Relaxed structures from a DFT study of Co(Me-amd) adsorbed on Co/Si-terminated CoSi2(110)

They can include metastable forms and reference structures, such as a clean host or a free molecule. Learned potentials proposed many of the starting structures, and made any amorphous part.

A slab (C4Co31H9N2Si60), relaxed in rev-vdW-DF2 with the first 54 atoms held:
106
Lattice="11.3475 0 0 -3.7825 10.6985 0 0 0 25" pbc="T T F"
Co 0 0 6
Si 6.935 0.446 6
Si 9.456 1.337 6
Co 5.043 1.783 6
Si 0.63 2.229 6
Si 3.152 3.12 6
Co -1.261 3.566 6
Si 5.674 4.012 6
Si 8.195 4.904 6
Co 3.783 5.349 6
Si -0.63 5.795 6
Si 1.891 6.687 6
Co -2.522 7.132 6
Si 4.413 7.578 6
Si 6.935 8.47 6
Co 2.522 8.915 6
Si -1.891 9.361 6
Si 0.63 10.253 6
Si 1.261 0.446 7.891
Co 8.195 0.892 7.891
Si 3.783 1.337 7.891
Si 6.304 2.229 7.891
Co 1.891 2.675 7.891
Si 8.826 3.12 7.891
Si 0 4.012 7.891
Co 6.935 4.458 7.891
Si 2.522 4.904 7.891
Si 5.043 5.795 7.891
Co 0.63 6.241 7.891
Si 7.565 6.687 7.891
Si -1.261 7.578 7.891
Co 5.674 8.024 7.891
Si 1.261 8.47 7.891
Si 3.782 9.361 7.891
Co -0.63 9.807 7.891
Si 6.304 10.253 7.891
Co 0 0 9.783
Si 6.935 0.446 9.783
Si 9.456 1.337 9.783
Co 5.043 1.783 9.783
Si 0.63 2.229 9.783
Si 3.152 3.12 9.783
Co -1.261 3.566 9.783
Si 5.674 4.012 9.783
Si 8.195 4.904 9.783
Co 3.783 5.349 9.783
Si -0.63 5.795 9.783
Si 1.891 6.687 9.783
Co -2.522 7.132 9.783
Si 4.413 7.578 9.783
Si 6.935 8.47 9.783
Co 2.522 8.915 9.783
Si -1.891 9.361 9.783
Si 0.63 10.253 9.783
Si 6.251 2.22 11.639
Co 1.887 2.68 11.613
Si 8.883 3.122 11.64
Co 0.617 6.244 11.609
Co 5.687 8.014 11.644
Co -0.619 9.827 11.613
Si 1.257 0.442 11.702
Si 3.776 1.345 11.693
Si 0.009 4.021 11.689
Co 6.967 4.413 11.709
Si 2.522 4.913 11.697
Si 5.043 5.784 11.69
Si 7.584 6.694 11.694
Si -1.267 7.598 11.697
Si 1.245 8.468 11.666
Si 3.786 9.36 11.691
Si 6.312 10.253 11.703
Co 8.155 0.914 11.81
Si 9.594 1.355 13.517
Co 5.041 1.811 13.52
Co -1.247 3.57 13.528
Si 5.569 4.039 13.532
Si 8.307 5 13.489
Si 4.396 7.559 13.493
Si 6.938 8.474 13.528
Co 2.49 8.857 13.488
Si 0.701 2.257 13.565
Si 3.097 3.099 13.556
Co 3.755 5.359 13.578
Si -0.571 5.826 13.574
Si 1.816 6.64 13.562
Co -2.503 7.19 13.574
Si -1.779 9.412 13.576
Si 0.604 10.256 13.57
Co -3.744 10.682 13.586
Co 7.536 2.745 13.696
Si 6.877 0.402 13.808
N 7.345 0.321 15.579
N 7.596 2.618 15.659
H 2.85 9.052 15.666
H 7.262 4.666 15.969
C 7.62 1.456 16.276
C 3.427 9.754 16.299
C 7.767 3.828 16.466
H 4.402 9.277 16.498
H 8.832 4.098 16.573
H 2.865 9.874 17.237
H 7.316 3.723 17.464
C 7.984 1.335 17.734
H 8.478 0.377 17.928
H 8.669 2.135 18.034
H 7.091 1.389 18.379

A slab (C4Co31H9N2Si60), relaxed in rev-vdW-DF2 with the first 54 atoms held:
106
Lattice="11.3475 0 0 -3.7825 10.6985 0 0 0 25" pbc="T T F"
Co 0 0 6
Si 6.935 0.446 6
Si 9.456 1.337 6
Co 5.043 1.783 6
Si 0.63 2.229 6
Si 3.152 3.12 6
Co -1.261 3.566 6
Si 5.674 4.012 6
Si 8.195 4.904 6
Co 3.783 5.349 6
Si -0.63 5.795 6
Si 1.891 6.687 6
Co -2.522 7.132 6
Si 4.413 7.578 6
Si 6.935 8.47 6
Co 2.522 8.915 6
Si -1.891 9.361 6
Si 0.63 10.253 6
Si 1.261 0.446 7.891
Co 8.195 0.892 7.891
Si 3.783 1.337 7.891
Si 6.304 2.229 7.891
Co 1.891 2.675 7.891
Si 8.826 3.12 7.891
Si 0 4.012 7.891
Co 6.935 4.458 7.891
Si 2.522 4.904 7.891
Si 5.043 5.795 7.891
Co 0.63 6.241 7.891
Si 7.565 6.687 7.891
Si -1.261 7.578 7.891
Co 5.674 8.024 7.891
Si 1.261 8.47 7.891
Si 3.782 9.361 7.891
Co -0.63 9.807 7.891
Si 6.304 10.253 7.891
Co 0 0 9.783
Si 6.935 0.446 9.783
Si 9.456 1.337 9.783
Co 5.043 1.783 9.783
Si 0.63 2.229 9.783
Si 3.152 3.12 9.783
Co -1.261 3.566 9.783
Si 5.674 4.012 9.783
Si 8.195 4.904 9.783
Co 3.783 5.349 9.783
Si -0.63 5.795 9.783
Si 1.891 6.687 9.783
Co -2.522 7.132 9.783
Si 4.413 7.578 9.783
Si 6.935 8.47 9.783
Co 2.522 8.915 9.783
Si -1.891 9.361 9.783
Si 0.63 10.253 9.783
Co 1.908 2.666 11.611
Si 8.884 3.137 11.635
Co 0.619 6.24 11.607
Co -0.617 9.832 11.607
Si 1.254 0.441 11.7
Co 8.154 0.949 11.725
Si 6.197 2.196 11.701
Si 0.018 4.006 11.689
Co 6.941 4.387 11.729
Si 2.521 4.91 11.685
Si 5.035 5.785 11.686
Si 7.575 6.674 11.687
Si -1.266 7.597 11.695
Co 5.671 8.021 11.683
Si 1.262 8.466 11.689
Si 3.769 9.361 11.685
Si 6.301 10.266 11.688
Si 3.814 1.353 11.762
Si 6.892 0.354 13.534
Si 9.561 1.331 13.533
Co 10.084 3.564 13.525
Si 5.588 4.057 13.546
Si 8.275 4.977 13.531
Si 1.834 6.667 13.544
Si 4.329 7.551 13.505
Si 6.986 8.488 13.501
Si 0.697 2.258 13.575
Si 3.057 3.107 13.558
Co 3.756 5.335 13.569
Si -0.569 5.814 13.551
Co -2.507 7.159 13.566
Co 2.492 8.911 13.57
Si -1.816 9.392 13.567
Si 0.55 10.211 13.561
Co -3.761 10.691 13.573
Co 5.056 1.791 13.747
Co 7.536 2.658 13.712
N 5.187 1.802 15.682
N 7.392 2.572 15.671
H 3.147 1.347 15.828
H 9.252 3.532 15.851
C 6.319 2.117 16.33
C 4.029 1.383 16.476
C 8.572 2.924 16.463
H 9.137 2.027 16.779
H 4.167 0.37 16.898
H 3.814 2.085 17.298
H 8.313 3.515 17.355
C 6.405 1.945 17.831
H 7.386 1.55 18.122
H 5.643 1.254 18.201
H 6.268 2.909 18.348

A slab (C4Co31H9N2Si60), relaxed in rev-vdW-DF2 with the first 54 atoms held:
106
Lattice="11.3475 0 0 -3.7825 10.6985 0 0 0 25" pbc="T T F"
Co 0 0 6
Si 6.935 0.446 6
Si 9.456 1.337 6
Co 5.043 1.783 6
Si 0.63 2.229 6
Si 3.152 3.12 6
Co -1.261 3.566 6
Si 5.674 4.012 6
Si 8.195 4.904 6
Co 3.783 5.349 6
Si -0.63 5.795 6
Si 1.891 6.687 6
Co -2.522 7.132 6
Si 4.413 7.578 6
Si 6.935 8.47 6
Co 2.522 8.915 6
Si -1.891 9.361 6
Si 0.63 10.253 6
Si 1.261 0.446 7.891
Co 8.195 0.892 7.891
Si 3.783 1.337 7.891
Si 6.304 2.229 7.891
Co 1.891 2.675 7.891
Si 8.826 3.12 7.891
Si 0 4.012 7.891
Co 6.935 4.458 7.891
Si 2.522 4.904 7.891
Si 5.043 5.795 7.891
Co 0.63 6.241 7.891
Si 7.565 6.687 7.891
Si -1.261 7.578 7.891
Co 5.674 8.024 7.891
Si 1.261 8.47 7.891
Si 3.782 9.361 7.891
Co -0.63 9.807 7.891
Si 6.304 10.253 7.891
Co 0 0 9.783
Si 6.935 0.446 9.783
Si 9.456 1.337 9.783
Co 5.043 1.783 9.783
Si 0.63 2.229 9.783
Si 3.152 3.12 9.783
Co -1.261 3.566 9.783
Si 5.674 4.012 9.783
Si 8.195 4.904 9.783
Co 3.783 5.349 9.783
Si -0.63 5.795 9.783
Si 1.891 6.687 9.783
Co -2.522 7.132 9.783
Si 4.413 7.578 9.783
Si 6.935 8.47 9.783
Co 2.522 8.915 9.783
Si -1.891 9.361 9.783
Si 0.63 10.253 9.783
Si 1.208 0.437 11.639
Co 8.191 0.897 11.613
Si 3.84 1.339 11.641
Co 6.921 4.46 11.609
Co 0.644 6.231 11.644
Co 5.685 8.043 11.613
Si 6.313 2.238 11.689
Co 1.924 2.63 11.709
Si 8.826 3.13 11.697
Si -0.001 4.001 11.69
Si 2.541 4.911 11.694
Si 5.038 5.815 11.697
Si 7.549 6.685 11.665
Si -1.257 7.577 11.691
Si 1.268 8.47 11.703
Si 3.779 9.358 11.702
Si 6.297 10.261 11.693
Co -0.671 9.83 11.81
Co -0.003 0.028 13.52
Co 5.057 1.787 13.528
Si 0.526 2.256 13.532
Si 3.264 3.217 13.489
Si -0.648 5.776 13.493
Si 1.894 6.691 13.528
Co 8.794 7.075 13.487
Si 0.768 10.271 13.518
Si 7.005 0.474 13.565
Si 9.401 1.316 13.556
Co 10.059 3.575 13.578
Si 5.734 4.043 13.575
Si 8.121 4.858 13.561
Co 3.802 5.407 13.574
Si 4.525 7.629 13.576
Si 6.908 8.474 13.569
Co 2.561 8.899 13.586
Co 2.492 0.961 13.697
Si -1.95 9.318 13.808
N -1.487 9.236 15.582
N 2.549 0.835 15.66
H -2.2 7.269 15.666
H 2.215 2.884 15.968
C -1.626 7.971 16.301
C -1.213 10.372 16.278
C 2.718 2.045 16.467
H -0.652 7.495 16.505
H 3.784 2.315 16.576
H -2.191 8.091 17.237
H 2.266 1.941 17.463
C -0.857 10.252 17.738
H -0.368 9.292 17.937
H 3.614 0.351 18.039
H -1.752 10.313 18.378

A slab (C4Co31H9N2Si60), relaxed in rev-vdW-DF2 with the first 54 atoms held:
106
Lattice="11.3475 0 0 -3.7825 10.6985 0 0 0 25" pbc="T T F"
Co 0 0 6
Si 6.935 0.446 6
Si 9.456 1.337 6
Co 5.043 1.783 6
Si 0.63 2.229 6
Si 3.152 3.12 6
Co -1.261 3.566 6
Si 5.674 4.012 6
Si 8.195 4.904 6
Co 3.783 5.349 6
Si -0.63 5.795 6
Si 1.891 6.687 6
Co -2.522 7.132 6
Si 4.413 7.578 6
Si 6.935 8.47 6
Co 2.522 8.915 6
Si -1.891 9.361 6
Si 0.63 10.253 6
Si 1.261 0.446 7.891
Co 8.195 0.892 7.891
Si 3.783 1.337 7.891
Si 6.304 2.229 7.891
Co 1.891 2.675 7.891
Si 8.826 3.12 7.891
Si 0 4.012 7.891
Co 6.935 4.458 7.891
Si 2.522 4.904 7.891
Si 5.043 5.795 7.891
Co 0.63 6.241 7.891
Si 7.565 6.687 7.891
Si -1.261 7.578 7.891
Co 5.674 8.024 7.891
Si 1.261 8.47 7.891
Si 3.782 9.361 7.891
Co -0.63 9.807 7.891
Si 6.304 10.253 7.891
Co 0 0 9.783
Si 6.935 0.446 9.783
Si 9.456 1.337 9.783
Co 5.043 1.783 9.783
Si 0.63 2.229 9.783
Si 3.152 3.12 9.783
Co -1.261 3.566 9.783
Si 5.674 4.012 9.783
Si 8.195 4.904 9.783
Co 3.783 5.349 9.783
Si -0.63 5.795 9.783
Si 1.891 6.687 9.783
Co -2.522 7.132 9.783
Si 4.413 7.578 9.783
Si 6.935 8.47 9.783
Co 2.522 8.915 9.783
Si -1.891 9.361 9.783
Si 0.63 10.253 9.783
Co 8.182 0.89 11.606
Co 1.898 2.692 11.644
Co 6.946 4.449 11.608
Si -1.312 7.561 11.639
Co 5.687 8.009 11.62
Si 1.314 8.497 11.643
Si 1.264 0.451 11.691
Si 3.789 1.338 11.702
Si 6.294 2.229 11.705
Si 8.835 3.115 11.7
Si -0.007 4.021 11.69
Si 2.537 4.912 11.694
Si 5.047 5.782 11.697
Co 0.622 6.297 11.708
Si 7.565 6.675 11.694
Si 3.803 9.355 11.688
Si 6.286 10.243 11.662
Co -0.644 9.765 11.81
Co 11.287 0.02 13.482
Si 0.602 2.234 13.493
Si 3.164 3.119 13.529
Si -0.701 5.711 13.527
Si 2.034 6.682 13.488
Co -2.51 7.114 13.522
Co 2.547 8.915 13.529
Si 0.756 10.318 13.516
Si 7.003 0.472 13.569
Si 9.373 1.326 13.56
Co 5.058 1.813 13.584
Co 10.075 3.542 13.579
Si 5.766 4.038 13.562
Si 8.143 4.885 13.562
Co 3.825 5.327 13.573
Si 4.504 7.597 13.581
Si 6.91 8.448 13.568
Co 0.02 7.953 13.697
Si -1.96 9.362 13.813
N -1.642 9.72 15.585
H 0.362 0.123 15.674
N -0.012 8.082 15.66
H 1 6.269 15.964
C -0.719 9.003 16.279
C -2.534 10.626 16.307
H 1.718 0.905 16.509
C 0.872 7.237 16.465
H 1.874 7.688 16.578
H -2.9 10.181 17.244
H 0.451 7.033 17.46
C -0.511 9.318 17.739
H -0.716 10.377 17.934
H 0.521 9.112 18.041
H -1.181 8.722 18.379
